Relaxed point defects in AlSi2O6 (P-1)

Each is one defect in a periodic cell, named by the atoms that it adds and removes. Nearby atoms may have rearranged, and its site needn't be the most stable one. Unless it was free, the lattice is the bulk crystal's, which may come from another functional.

N in place of one O atom (Al8NO47Si16, charge +1), loosely relaxed in r2SCAN+rVV10:
72
Lattice="-0.8657 -4.7554 9.1151 -10.4278 -0.0168 0.0526 -5.1949 -9.0594 0.014" pbc="T T T"
Al -4.226 -5.476 0.021
Al -1.419 -0.811 0.044
Al -14.112 -8.27 0.106
Al -8.944 -8.265 0.07
Al -9.262 -5.45 0.088
Al -6.404 -3.707 0.058
Al -11.403 -3.606 0.058
Al -6.636 -0.88 0.069
O -4.965 -0.432 0.705
O -15.391 -9.415 0.802
O -7.629 -4.903 0.766
O -4.938 -4.158 1.144
O -1.757 -2.311 1.127
O -12.712 -8.672 1.205
O -7.53 -8.659 1.169
O -9.605 -6.864 1.186
O -4.277 -6.813 1.189
O -10.213 -4.216 1.227
O -6.999 -2.305 1.165
Si -12.523 -8.504 2.829
Si -7.312 -8.478 2.785
Si -9.834 -6.948 2.809
Si -4.602 -6.925 2.804
Si -9.952 -3.983 2.844
Si -4.737 -3.96 2.78
Si -7.256 -2.406 2.779
Si -2.024 -2.386 2.759
O -3.501 -2.959 3.041
O -6.085 -7.474 3.079
O -8.735 -2.964 3.097
O -11.306 -7.499 3.153
O -12.263 -9.987 3.418
O -7.031 -9.962 3.371
O -8.684 -7.905 3.412
O -9.656 -5.458 3.421
O -4.435 -5.426 3.384
O -11.332 -3.384 3.435
O -6.114 -3.38 3.38
O -13.9 -7.921 3.453
O -5.19 -10.527 5.84
O -6.808 -8.433 5.841
O -2.54 -5.959 5.819
O -10.383 -10.525 5.87
O -11.969 -8.419 5.891
O -7.739 -5.968 5.859
O -9.388 -3.903 5.878
O -4.218 -3.916 5.85
O -7.787 -10.919 6.089
O -10.336 -6.366 6.118
O -5.145 -6.387 6.109
O -13 -10.857 6.157
Si -6.571 -9.921 6.414
Si -3.924 -5.394 6.44
Si -14.445 -11.474 6.485
Si -9.24 -11.491 6.472
Si -11.741 -9.908 6.464
Si -11.803 -6.918 6.461
Si -6.609 -6.95 6.461
Si -9.111 -5.384 6.467
O -3.977 -8.399 7.621
O -9.463 -11.571 8.096
O -14.668 -11.541 8.124
O -6.425 -9.772 8.054
O -11.57 -9.741 8.106
O -6.865 -7.058 8.079
O -12.001 -6.971 8.098
O -8.929 -5.215 8.093
O -3.703 -5.218 8.059
O -6.272 -4.434 8.51
O -6.256 -13.378 8.564
O -8.965 -8.909 8.58
N -3.645 -8.984 8.669

N in place of one O atom (Al8NO47Si16, charge +3), loosely relaxed in r2SCAN+rVV10:
72
Lattice="-0.8657 -4.7554 9.1151 -10.4278 -0.0168 0.0526 -5.1949 -9.0594 0.014" pbc="T T T"
Al -4.213 -5.418 0.023
Al -6.388 -3.654 0.036
Al -9.013 -8.177 0.064
Al -9.33 -5.39 0.116
O -10.303 -0.413 0.151
Al -11.709 -3.909 0.289
Al -1.589 -0.697 0.256
O -4.942 -0.439 0.626
O -12.957 -5.064 0.817
O -7.658 -4.888 0.788
O -4.563 -6.919 1.1
O -5.018 -4.122 1.13
O -1.789 -2.284 1.084
O -7.058 -2.213 1.111
O -12.715 -8.534 1.161
O -7.603 -8.501 1.219
O -9.805 -6.821 1.223
O -10.197 -4.113 1.232
Si -4.741 -6.885 2.742
Si -4.795 -3.919 2.741
Si -7.257 -2.301 2.74
Si -12.618 -8.419 2.794
Si -9.874 -6.806 2.848
Si -9.939 -3.837 2.841
Si -2.091 -2.365 2.755
Si -7.419 -8.406 2.878
O -3.555 -2.929 3.03
O -8.763 -2.777 3.079
O -6.193 -7.422 3.174
O -7.116 -9.921 3.321
O -4.504 -5.402 3.32
O -12.208 -9.857 3.358
O -13.982 -7.848 3.399
O -9.618 -5.327 3.405
O -11.364 -3.33 3.41
O -6.155 -3.298 3.353
O -8.833 -7.864 3.452
O -11.444 -7.253 3.518
Si -11.689 -6.862 5.316
O -2.497 -5.887 5.588
O -9.373 -3.778 5.735
O -5.264 -10.435 5.769
O -6.858 -8.357 5.794
O -10.297 -6.236 5.82
O -7.649 -5.853 5.775
O -10.471 -10.479 5.921
O -11.983 -8.313 5.898
O -4.223 -3.879 5.881
O -7.862 -10.829 6.104
O -13.089 -10.715 6.221
O -5.046 -6.417 6.179
Si -9.049 -5.252 6.289
Si -14.534 -11.374 6.442
Si -6.626 -9.841 6.401
Si -6.577 -6.889 6.422
Si -3.839 -5.367 6.381
Si -9.298 -11.436 6.484
Si -11.807 -9.809 6.508
O -14.896 -11.576 8.045
O -6.432 -9.682 8.028
O -6.937 -7.004 8.022
O -3.516 -5.173 8.005
O -8.914 -5.083 7.95
O -9.534 -11.511 8.128
O -11.603 -9.601 8.14
O -10.1 -7.193 8.094
O -6.233 -4.443 8.414
N -11.111 -6.877 8.505
O -3.751 -8.976 8.57
O -8.939 -8.947 8.611
Al -7.505 -5.58 9.092
Al -15.026 -12.993 9.151

N in place of one O atom (Al8NO47Si16, atomic moments summing to 0.9 μB), loosely relaxed in r2SCAN+rVV10:
72
Lattice="-0.8657 -4.7554 9.1151 -10.4278 -0.0168 0.0526 -5.1949 -9.0594 0.014" pbc="T T T"
Al -8.912 -8.27 0.084
Al -14.172 -8.126 0.08
Al -11.585 -3.792 0.111
Al -6.518 -3.657 0.061
Al -1.355 -0.838 0.144
Al -9.221 -5.447 0.151
O -15.513 -9.103 0.388
O -7.696 -4.795 0.582
O -4.969 -0.458 0.632
O -12.899 -4.914 0.663
O -12.723 -8.521 1.129
O -4.433 -6.676 1.105
O -5.012 -3.995 1.091
O -7.129 -2.179 1.1
O -7.563 -8.684 1.22
O -9.592 -6.893 1.197
O -10.242 -4.236 1.229
O -1.744 -2.306 1.155
Si -4.69 -6.809 2.707
Si -4.819 -3.846 2.712
Si -7.359 -2.304 2.712
Si -7.327 -8.476 2.824
Si -12.574 -8.386 2.763
Si -9.826 -6.929 2.816
Si -9.987 -3.975 2.822
Si -2.053 -2.389 2.769
O -11.311 -7.46 3.148
O -6.11 -7.462 3.091
O -8.811 -2.903 3.067
O -3.555 -2.895 3.05
O -12.406 -9.879 3.35
O -4.589 -5.321 3.335
O -6.18 -3.226 3.32
O -7.034 -9.965 3.401
O -13.923 -7.735 3.358
O -9.63 -5.437 3.415
O -11.382 -3.419 3.444
O -8.703 -7.899 3.453
O -5.205 -10.372 5.754
O -11.847 -8.488 5.844
O -6.88 -8.332 5.777
O -7.693 -5.818 5.794
O -9.45 -3.787 5.755
O -10.415 -10.665 5.862
O -2.532 -6.112 5.861
O -4.077 -3.966 5.869
O -10.305 -6.259 6.003
O -7.797 -10.839 6.084
O -13.032 -10.832 6.176
O -5.123 -6.399 6.215
Si -14.518 -11.374 6.432
Si -6.591 -9.81 6.372
Si -11.686 -6.984 6.393
Si -6.648 -6.872 6.446
Si -9.094 -5.243 6.362
Si -9.201 -11.526 6.478
Si -11.718 -9.965 6.499
Si -3.859 -5.441 6.487
O -14.881 -11.49 8.026
O -6.428 -9.61 7.989
O -9.574 -7.986 7.983
O -7.006 -6.999 8.035
O -8.898 -5.001 7.973
O -9.411 -11.586 8.098
O -11.515 -9.834 8.124
N -11.738 -7.072 8.149
O -3.571 -5.218 8.088
O -3.69 -8.864 8.412
O -6.2 -4.447 8.426
O -10.333 -7.084 8.62
Al -5.027 -10.019 9.095
Al -7.549 -5.529 9.118

N in place of one O atom (Al8NO47Si16, charge +2, atomic moments summing to 0.8 μB), loosely relaxed in r2SCAN+rVV10:
72
Lattice="-0.8657 -4.7554 9.1151 -10.4278 -0.0168 0.0526 -5.1949 -9.0594 0.014" pbc="T T T"
Al -4.409 -5.604 0.042
Al -6.415 -3.678 0.037
Al -1.439 -0.785 0.023
Al -14.106 -8.303 0.128
Al -8.953 -8.262 0.072
Al -9.238 -5.468 0.111
Al -11.199 -3.507 0.084
Al -6.631 -0.873 0.071
O -7.584 -4.923 0.735
O -4.956 -0.444 0.696
O -10.198 -0.406 0.757
O -4.896 -4.194 1.103
O -1.744 -2.36 1.092
O -12.709 -8.681 1.22
O -7.527 -8.665 1.163
O -9.599 -6.869 1.199
O -4.333 -6.89 1.215
O -6.993 -2.31 1.161
O -10.113 -4.199 1.257
Si -2.001 -2.42 2.748
Si -12.509 -8.517 2.847
Si -7.317 -8.501 2.788
Si -9.829 -6.962 2.826
Si -4.609 -6.974 2.845
Si -4.709 -3.993 2.764
Si -7.225 -2.413 2.784
Si -9.898 -3.995 2.89
O -3.478 -2.991 3.007
O -6.099 -7.498 3.118
O -8.695 -2.965 3.149
O -11.311 -7.491 3.172
O -7.011 -9.992 3.343
O -6.086 -3.411 3.345
O -12.218 -9.998 3.427
O -8.694 -7.945 3.414
O -9.623 -5.477 3.446
O -4.418 -5.458 3.369
O -11.304 -3.405 3.425
O -13.896 -7.96 3.478
O -6.823 -8.404 5.814
O -7.751 -5.925 5.843
O -2.556 -5.924 5.791
O -4.25 -3.883 5.829
O -10.391 -10.47 5.904
O -5.18 -10.472 5.854
O -12.039 -8.403 5.912
O -9.442 -3.881 5.906
O -7.798 -10.912 6.063
O -10.336 -6.37 6.105
O -5.151 -6.373 6.097
O -13.006 -10.858 6.215
Si -6.6 -9.896 6.37
Si -11.817 -6.883 6.418
Si -6.629 -6.917 6.434
Si -3.941 -5.356 6.412
Si -14.467 -11.456 6.503
Si -9.254 -11.468 6.467
Si -11.76 -9.883 6.486
Si -9.127 -5.368 6.465
O -4.01 -8.333 7.54
O -6.449 -9.742 8.015
O -3.713 -5.203 8.037
O -9.477 -11.567 8.093
O -11.603 -9.694 8.148
O -6.869 -7.044 8.057
O -12.023 -6.935 8.06
O -8.924 -5.204 8.091
O -14.697 -11.496 8.159
O -11.469 -13.489 8.526
O -6.242 -13.388 8.548
N -3.711 -8.878 8.532
O -8.964 -8.924 8.566

N in place of one O atom (Al8NO47Si16, charge -1), loosely relaxed in r2SCAN+rVV10:
72
Lattice="-0.8657 -4.7554 9.1151 -10.4278 -0.0168 0.0526 -5.1949 -9.0594 0.014" pbc="T T T"
Al -8.888 -8.218 0.093
Al -11.569 -3.85 0.098
Al -6.744 -3.695 0.051
Al -1.32 -0.866 0.132
O -15.513 -9.066 0.238
Al -9.083 -5.294 0.151
O -4.968 -0.422 0.646
O -12.967 -4.857 0.679
O -7.566 -4.945 0.96
O -5.057 -3.918 1.032
O -12.732 -8.481 1.111
O -4.461 -6.649 1.077
O -7.203 -2.148 1.089
O -7.531 -8.682 1.21
O -9.571 -6.845 1.164
O -10.242 -4.24 1.248
O -1.715 -2.303 1.15
Si -4.86 -3.795 2.644
Si -12.574 -8.34 2.74
Si -4.707 -6.762 2.679
Si -7.398 -2.27 2.702
Si -7.317 -8.466 2.81
Si -9.806 -6.899 2.773
Si -9.994 -3.97 2.832
Si -2.06 -2.386 2.752
O -3.569 -2.878 3.012
O -6.08 -7.484 3.099
O -11.288 -7.448 3.118
O -8.84 -2.875 3.1
O -12.458 -9.836 3.328
O -13.902 -7.643 3.333
O -4.645 -5.269 3.289
O -6.185 -3.147 3.304
O -7.037 -9.96 3.388
O -8.693 -7.88 3.425
O -9.643 -5.427 3.436
O -11.402 -3.421 3.447
O -5.246 -10.345 5.747
O -6.891 -8.301 5.765
O -7.691 -5.784 5.789
O -9.496 -3.773 5.762
O -10.467 -10.799 5.883
O -11.744 -8.545 5.852
O -2.518 -6.226 5.927
O -3.979 -4.009 5.893
O -7.836 -10.81 5.992
O -10.285 -6.267 6.022
O -13.077 -10.8 6.121
O -5.132 -6.392 6.23
Si -14.552 -11.347 6.414
Si -6.643 -9.789 6.352
Si -11.622 -7.051 6.449
Si -9.099 -5.226 6.371
Si -9.18 -11.555 6.479
Si -11.722 -10.023 6.533
Si -6.667 -6.851 6.462
Si -3.827 -5.491 6.519
O -14.895 -11.43 8.011
O -6.538 -9.63 7.976
O -7.045 -6.983 8.038
O -8.86 -4.933 7.961
O -9.305 -11.555 8.104
O -3.56 -5.259 8.114
O -11.589 -9.953 8.155
O -9.435 -8.46 8.17
N -11.613 -7.208 8.176
O -3.725 -8.816 8.416
O -6.17 -4.427 8.427
O -10.239 -7.201 8.604
Al -5.1 -9.957 9.077
Al -7.543 -5.519 9.11
Al -15.028 -12.835 9.158

P in place of one Si atom (Al8O48PSi15, charge -1, atomic moments summing to 1.7 μB), relaxed in r2SCAN+rVV10:
72
Lattice="-0.8657 -4.7554 9.1151 -10.4278 -0.0168 0.0526 -5.1949 -9.0594 0.014" pbc="T T T"
Al -8.957 -8.239 0.041
Al -9.282 -5.362 0.047
Al -11.782 -3.818 0.099
Al -1.272 -0.694 0.058
O -7.597 -4.912 0.678
O -5.019 -0.38 0.667
O -15.347 -9.514 1.008
O -12.769 -5.005 1.026
O -1.828 -2.22 1.032
O -12.785 -8.599 1.09
O -7.521 -8.532 1.118
O -9.646 -6.81 1.116
O -4.484 -6.747 1.055
O -10.177 -4.08 1.103
O -4.91 -4.016 1.094
O -7.038 -2.282 1.106
Si -2.045 -2.303 2.649
Si -12.601 -8.439 2.696
Si -7.329 -8.388 2.736
Si -9.899 -6.893 2.726
Si -4.666 -6.829 2.665
Si -9.982 -3.912 2.714
Si -4.712 -3.866 2.702
Si -7.278 -2.362 2.718
O -11.336 -7.512 3.089
O -6.128 -7.377 3.098
O -8.708 -2.998 3.084
O -3.504 -2.861 3.063
O -12.362 -9.918 3.328
O -7.08 -9.88 3.3
O -13.937 -7.798 3.341
O -8.721 -7.815 3.346
O -9.774 -5.4 3.336
O -4.477 -5.349 3.309
O -11.323 -3.264 3.337
O -6.089 -3.271 3.333
O -10.4 -10.556 5.843
O -5.181 -10.554 5.807
O -6.746 -8.43 5.827
O -7.869 -6.062 5.821
O -9.403 -3.929 5.848
O -4.079 -3.927 5.847
O -11.935 -8.393 5.909
O -2.555 -6.127 5.889
O -13.002 -10.883 6.067
O -7.779 -10.838 6.097
O -10.501 -6.385 6.093
O -5.201 -6.301 6.086
Si -6.645 -6.941 6.438
Si -14.448 -11.493 6.498
Si -9.202 -11.474 6.457
Si -11.763 -9.958 6.482
Si -6.51 -9.908 6.457
P -11.843 -6.988 6.542
Si -9.199 -5.401 6.462
Si -3.936 -5.4 6.496
O -11.973 -7.082 8.05
O -6.886 -7.015 8.045
O -14.626 -11.598 8.102
O -9.478 -11.563 8.06
O -11.577 -9.792 8.077
O -6.301 -9.736 8.059
O -9.016 -5.294 8.059
O -3.709 -5.245 8.086
O -1.143 -4.333 8.139
O -3.708 -8.834 8.168
O -8.884 -8.942 8.469
O -6.294 -4.416 8.451
Al -4.72 -10.04 9.118
Al -7.2 -8.468 9.132
Al -7.578 -5.589 9.144
Al -15.255 -13.04 9.172

P in place of one Si atom (Al8O48PSi15, charge -3), loosely relaxed in r2SCAN+rVV10:
72
Lattice="-0.8657 -4.7554 9.1151 -10.4278 -0.0168 0.0526 -5.1949 -9.0594 0.014" pbc="T T T"
Al -8.905 -5.223 0.04
Al -6.718 -3.866 0.036
Al -9.176 -8.283 0.154
O -10.177 -0.421 0.637
O -12.825 -4.888 0.725
O -4.98 -4.077 1.034
O -1.791 -2.243 1.023
O -10.146 -9.439 1.068
O -12.64 -8.494 1.1
O -7.502 -8.544 1.071
O -4.402 -6.828 1.072
O -9.712 -6.723 1.077
O -10.094 -3.959 1.095
O -7.098 -2.209 1.06
O -7.559 -4.959 1.192
Si -4.781 -3.916 2.633
Si -2.065 -2.357 2.635
Si -12.45 -8.396 2.711
Si -7.333 -8.423 2.682
Si -4.625 -6.895 2.693
Si -9.83 -6.809 2.689
Si -9.888 -3.85 2.701
Si -7.245 -2.307 2.665
O -3.468 -3.039 2.986
O -6.005 -7.611 3.089
O -8.704 -2.846 3.135
O -11.254 -7.417 3.157
O -12.289 -9.88 3.324
O -7.197 -9.928 3.271
O -13.831 -7.79 3.329
O -8.633 -7.71 3.307
O -4.581 -5.395 3.266
O -9.726 -5.327 3.338
O -11.28 -3.244 3.303
O -6.067 -3.211 3.306
O -2.444 -6.02 5.741
O -5.19 -10.635 5.808
O -6.775 -8.584 5.798
O -7.903 -6.217 5.829
O -10.378 -10.509 5.858
O -11.881 -8.35 5.911
O -9.262 -3.949 5.887
O -4.356 -3.905 5.874
O -7.77 -11.053 6.026
O -12.995 -10.759 6.105
O -5.309 -6.421 6.058
O -10.429 -6.353 6.239
Si -6.579 -10.053 6.442
P -11.88 -6.879 6.446
Si -14.385 -11.49 6.477
Si -9.251 -11.487 6.507
Si -11.696 -9.875 6.519
Si -6.723 -7.126 6.47
Si -9.115 -5.435 6.531
Si -4.862 -5.088 6.857
O -6.132 -4.518 7.761
O -6.374 -9.919 8.038
O -8.931 -8.893 7.994
O -12.092 -7.022 7.997
O -14.612 -11.564 8.089
O -9.412 -11.606 8.118
O -11.545 -9.751 8.114
O -6.805 -7.154 8.084
O -3.816 -5.281 8.083
O -8.824 -5.219 8.106
O -1.013 -4.423 8.381
O -3.676 -8.913 8.459
Al -4.955 -10.108 9.124
Al -12.403 -8.482 9.149
Al -7.176 -5.583 9.135
Al -2.354 -5.527 9.066
Al -14.955 -13.013 9.169

P in place of one Si atom (Al8O48PSi15, charge -2, atomic moments summing to 0.8 μB), loosely relaxed in r2SCAN+rVV10:
72
Lattice="-0.8657 -4.7554 9.1151 -10.4278 -0.0168 0.0526 -5.1949 -9.0594 0.014" pbc="T T T"
Al -6.568 -3.798 0.032
Al -9.17 -8.309 0.147
O -10.174 -0.424 0.64
O -12.82 -4.887 0.721
O -7.556 -4.989 0.992
O -1.79 -2.235 1.031
O -10.143 -9.446 1.069
O -12.641 -8.515 1.105
O -7.502 -8.537 1.075
O -4.396 -6.83 1.077
O -9.721 -6.74 1.089
O -4.972 -4.094 1.054
O -10.115 -4 1.104
O -7.05 -2.232 1.064
Si -2.066 -2.344 2.644
Si -12.46 -8.41 2.719
Si -7.334 -8.419 2.688
Si -4.617 -6.9 2.7
Si -9.849 -6.829 2.706
Si -9.914 -3.856 2.714
Si -4.761 -3.92 2.661
Si -7.235 -2.311 2.67
O -3.479 -3.005 3
O -6.03 -7.561 3.085
O -8.699 -2.868 3.094
O -11.276 -7.416 3.168
O -12.275 -9.893 3.333
O -7.173 -9.918 3.28
O -13.849 -7.827 3.335
O -8.647 -7.724 3.312
O -4.54 -5.4 3.273
O -9.702 -5.336 3.328
O -11.294 -3.251 3.317
O -6.088 -3.261 3.305
O -5.178 -10.624 5.804
O -6.808 -8.581 5.803
O -7.898 -6.206 5.819
O -2.429 -5.983 5.75
O -10.353 -10.454 5.865
O -11.917 -8.341 5.912
O -9.282 -3.952 5.881
O -4.369 -3.895 5.854
O -5.288 -6.423 6.042
O -7.771 -11.039 6.063
O -12.982 -10.785 6.099
O -10.412 -6.39 6.253
Si -6.559 -10.047 6.435
Si -6.708 -7.109 6.439
Si -14.383 -11.497 6.475
Si -9.261 -11.488 6.491
Si -11.711 -9.867 6.496
P -11.884 -6.868 6.451
Si -9.115 -5.433 6.527
Si -4.854 -5.086 6.844
O -6.129 -4.528 7.75
O -6.362 -9.87 8.036
O -12.096 -7.016 8.003
O -14.614 -11.568 8.087
O -9.463 -11.591 8.103
O -11.542 -9.732 8.099
O -6.804 -7.143 8.06
O -3.81 -5.257 8.078
O -8.815 -5.223 8.104
O -8.94 -8.877 8.177
O -1.006 -4.423 8.382
O -3.681 -8.912 8.455
Al -9.935 -10.052 9.149
Al -4.935 -10.126 9.122
Al -7.175 -5.557 9.129
Al -2.349 -5.516 9.07
Al -14.955 -13.02 9.173
Al -12.422 -8.461 9.154

P in place of one Si atom (Al8O48PSi15, atomic moments summing to 0.8 μB), loosely relaxed in r2SCAN+rVV10:
72
Lattice="-0.8657 -4.7554 9.1151 -10.4278 -0.0168 0.0526 -5.1949 -9.0594 0.014" pbc="T T T"
Al -8.913 -8.267 0.034
Al -9.276 -5.394 0.045
Al -1.244 -0.741 0.019
Al -11.582 -3.672 0.066
O -12.826 -4.889 0.733
O -7.613 -4.891 0.715
O -5.011 -0.369 0.718
O -15.315 -9.51 1
O -7.495 -8.564 1.141
O -9.64 -6.833 1.134
O -4.457 -6.794 1.083
O -4.961 -4.085 1.108
O -7.05 -2.253 1.1
O -1.787 -2.235 1.085
O -12.738 -8.566 1.163
O -10.167 -4.125 1.158
P -12.572 -8.456 2.675
Si -9.859 -6.931 2.734
Si -4.662 -6.865 2.683
Si -4.741 -3.889 2.716
Si -7.304 -2.376 2.695
Si -2.042 -2.337 2.687
Si -7.31 -8.449 2.755
Si -9.987 -3.949 2.77
O -3.506 -2.919 3.042
O -11.349 -7.609 3.058
O -6.062 -7.49 3.146
O -8.72 -2.995 3.104
O -12.409 -9.863 3.282
O -13.812 -7.805 3.304
O -4.496 -5.385 3.31
O -6.098 -3.232 3.333
O -7.091 -9.926 3.357
O -8.701 -7.848 3.365
O -9.804 -5.452 3.368
O -11.336 -3.318 3.379
O -5.169 -10.512 5.812
O -6.794 -8.423 5.826
O -7.747 -5.957 5.843
O -2.542 -5.996 5.817
O -9.395 -3.909 5.843
O -10.392 -10.539 5.851
O -11.985 -8.438 5.865
O -4.181 -3.92 5.855
O -12.994 -10.887 6.111
O -7.783 -10.879 6.083
O -10.334 -6.404 6.086
O -5.128 -6.385 6.104
Si -6.543 -9.913 6.414
Si -6.602 -6.936 6.43
Si -9.14 -5.385 6.449
Si -14.447 -11.484 6.488
Si -9.225 -11.482 6.46
Si -11.754 -9.922 6.471
Si -11.801 -6.945 6.486
Si -3.897 -5.395 6.468
O -6.342 -9.732 8.033
O -6.86 -7.026 8.048
O -14.68 -11.576 8.101
O -9.462 -11.558 8.078
O -11.565 -9.754 8.085
O -12.002 -7.038 8.096
O -8.956 -5.216 8.074
O -3.709 -5.24 8.081
O -1.167 -4.297 8.143
O -11.483 -13.442 8.524
O -8.916 -8.919 8.511
O -3.685 -8.903 8.473
Al -15.272 -13.071 9.108
Al -4.908 -10.137 9.108
Al -7.234 -8.466 9.12
Al -7.515 -5.613 9.1

P in place of one Si atom (Al8O48PSi15, charge +1), relaxed in HSE06:
72
Lattice="-0.8657 -4.7554 9.1151 -10.4278 -0.0168 0.0526 -5.1949 -9.0594 0.014" pbc="T T T"
Al -8.98 -8.218 0.043
Al -6.673 -0.863 0.034
Al -9.246 -5.385 0.052
Al -11.569 -3.735 0.093
Al -1.467 -0.788 0.06
O -12.811 -4.923 0.702
O -7.583 -4.917 0.667
O -10.202 -0.407 0.664
O -5.001 -0.386 0.651
O -12.757 -8.643 1.136
O -7.551 -8.605 1.128
O -9.626 -6.813 1.13
O -4.407 -6.811 1.094
O -10.142 -4.114 1.148
O -4.94 -4.105 1.108
O -7.013 -2.29 1.124
O -1.767 -2.272 1.071
Si -12.557 -8.47 2.748
Si -7.342 -8.441 2.749
Si -9.871 -6.906 2.742
Si -4.647 -6.891 2.709
Si -4.729 -3.925 2.719
Si -7.251 -2.379 2.737
Si -2.036 -2.361 2.695
Si -9.942 -3.938 2.766
O -3.496 -2.937 3.024
O -11.33 -7.486 3.089
O -6.11 -7.457 3.059
O -8.707 -2.964 3.09
O -7.073 -9.931 3.306
O -4.464 -5.405 3.317
O -6.09 -3.322 3.342
O -12.296 -9.944 3.356
O -13.922 -7.865 3.366
O -8.718 -7.855 3.352
O -9.715 -5.422 3.364
O -11.316 -3.33 3.355
O -10.382 -10.511 5.843
O -5.17 -10.493 5.799
O -6.796 -8.419 5.814
O -7.855 -6.03 5.823
O -4.129 -3.91 5.827
O -11.941 -8.347 5.909
O -2.544 -6.065 5.869
O -9.414 -3.892 5.854
O -7.764 -10.881 6.101
O -12.997 -10.826 6.121
O -5.19 -6.343 6.089
O -10.497 -6.337 6.156
Si -9.213 -11.465 6.446
Si -6.535 -9.893 6.417
Si -6.657 -6.939 6.431
Si -3.964 -5.381 6.449
Si -14.448 -11.45 6.467
Si -11.733 -9.915 6.474
P -11.851 -6.941 6.512
Si -9.168 -5.36 6.456
O -6.321 -9.713 8.025
O -12.054 -7.036 8.025
O -6.891 -7.019 8.039
O -3.724 -5.22 8.044
O -14.685 -11.555 8.075
O -9.489 -11.56 8.05
O -11.533 -9.709 8.069
O -8.972 -5.221 8.056
O -1.075 -4.417 8.436
O -8.884 -8.941 8.494
O -3.659 -8.919 8.473
O -6.296 -4.419 8.471
Al -4.92 -10.125 9.125
Al -7.221 -8.453 9.138
Al -15.041 -12.979 9.174

P in place of one Si atom (Al8O48PSi15, atomic moments summing to 0.9 μB), relaxed in HSE06:
72
Lattice="-0.8657 -4.7554 9.1151 -10.4278 -0.0168 0.0526 -5.1949 -9.0594 0.014" pbc="T T T"
Al -3.859 -5.242 0.017
Al -6.332 -3.712 0.029
Al -6.695 -0.856 0.036
Al -14.197 -8.173 0.061
Al -8.973 -8.232 0.055
Al -9.261 -5.375 0.069
Al -11.761 -3.888 0.134
Al -1.456 -0.842 0.063
O -7.583 -4.914 0.682
O -10.209 -0.379 0.678
O -5.018 -0.386 0.66
O -12.77 -5.049 1.038
O -12.769 -8.624 1.128
O -7.55 -8.633 1.132
O -9.613 -6.824 1.141
O -4.433 -6.76 1.06
O -10.172 -4.116 1.137
O -4.909 -4.02 1.111
O -7.038 -2.285 1.117
O -1.804 -2.291 1.089
Si -12.573 -8.452 2.737
Si -7.326 -8.445 2.745
Si -9.867 -6.917 2.748
Si -4.653 -6.846 2.667
Si -9.966 -3.948 2.745
Si -4.723 -3.887 2.72
Si -7.276 -2.373 2.729
Si -2.039 -2.365 2.708
O -6.104 -7.447 3.041
O -11.309 -7.526 3.103
O -8.716 -2.991 3.08
O -3.503 -2.903 3.091
O -12.357 -9.934 3.344
O -7.05 -9.929 3.312
O -13.923 -7.811 3.343
O -4.506 -5.374 3.316
O -6.094 -3.284 3.341
O -8.7 -7.855 3.356
O -9.731 -5.43 3.362
O -11.314 -3.324 3.376
O -5.163 -10.509 5.808
O -6.769 -8.424 5.835
O -7.901 -6.068 5.831
O -10.369 -10.533 5.871
O -11.891 -8.368 5.941
O -2.582 -6.135 5.895
O -9.402 -3.892 5.858
O -4.074 -3.916 5.854
O -7.747 -10.863 6.138
O -12.975 -10.848 6.078
O -5.239 -6.286 6.084
O -10.538 -6.307 6.16
Si -6.674 -6.939 6.441
Si -9.187 -11.469 6.476
Si -14.425 -11.446 6.474
Si -11.73 -9.939 6.501
Si -6.501 -9.892 6.465
Si -9.197 -5.363 6.467
Si -3.97 -5.398 6.469
P -11.861 -6.966 6.56
O -6.909 -7.013 8.046
O -14.622 -11.552 8.078
O -9.468 -11.574 8.076
O -11.555 -9.786 8.096
O -6.282 -9.713 8.063
O -12.03 -7.05 8.065
O -8.991 -5.218 8.063
O -3.732 -5.246 8.063
O -3.688 -8.819 8.207
O -1.092 -4.413 8.444
O -11.494 -13.475 8.494
O -8.874 -8.958 8.497

P in place of one Si atom (Al8O48PSi15, charge -1, atomic moments summing to 1.7 μB), relaxed in HSE06:
72
Lattice="-0.8657 -4.7554 9.1151 -10.4278 -0.0168 0.0526 -5.1949 -9.0594 0.014" pbc="T T T"
Al -8.955 -8.238 0.038
Al -9.283 -5.363 0.047
Al -11.783 -3.82 0.102
Al -1.269 -0.691 0.06
O -7.601 -4.903 0.666
O -5.023 -0.372 0.655
O -15.348 -9.512 1.004
O -12.771 -5.005 1.021
O -1.821 -2.22 1.028
O -12.791 -8.605 1.087
O -7.526 -8.538 1.116
O -9.639 -6.811 1.114
O -4.48 -6.747 1.053
O -10.18 -4.088 1.102
O -4.913 -4.021 1.093
O -7.033 -2.283 1.104
Si -2.044 -2.309 2.64
Si -12.603 -8.445 2.689
Si -7.327 -8.395 2.727
Si -9.898 -6.9 2.718
Si -4.664 -6.835 2.657
Si -9.982 -3.919 2.707
Si -4.712 -3.873 2.695
Si -7.278 -2.366 2.71
O -3.495 -2.881 3.049
O -11.327 -7.534 3.074
O -6.118 -7.398 3.085
O -8.7 -3.018 3.068
O -12.381 -9.924 3.32
O -7.095 -9.887 3.292
O -13.928 -7.789 3.335
O -8.712 -7.81 3.334
O -9.792 -5.408 3.327
O -4.495 -5.356 3.3
O -11.314 -3.257 3.327
O -6.08 -3.262 3.322
O -5.188 -10.56 5.818
O -6.727 -8.422 5.835
O -7.879 -6.074 5.831
O -10.407 -10.56 5.852
O -11.918 -8.386 5.919
O -2.565 -6.136 5.902
O -9.39 -3.924 5.856
O -4.059 -3.918 5.855
O -13.013 -10.863 6.081
O -7.789 -10.812 6.109
O -10.508 -6.368 6.109
O -5.21 -6.28 6.1
Si -6.646 -6.936 6.445
Si -14.45 -11.489 6.507
Si -9.202 -11.467 6.464
Si -11.763 -9.954 6.489
Si -6.509 -9.901 6.464
P -11.843 -6.982 6.548
Si -9.199 -5.394 6.47
Si -3.937 -5.391 6.503
O -11.979 -7.082 8.048
O -6.892 -7.013 8.046
O -14.631 -11.599 8.105
O -9.482 -11.561 8.061
O -11.572 -9.785 8.077
O -6.297 -9.728 8.061
O -9.014 -5.292 8.061
O -3.705 -5.242 8.088
O -1.143 -4.334 8.145
O -3.705 -8.837 8.177
O -8.881 -8.947 8.481
O -6.292 -4.421 8.463
Al -4.719 -10.041 9.119
Al -7.198 -8.466 9.131
Al -7.581 -5.589 9.145
Al -15.26 -13.041 9.172
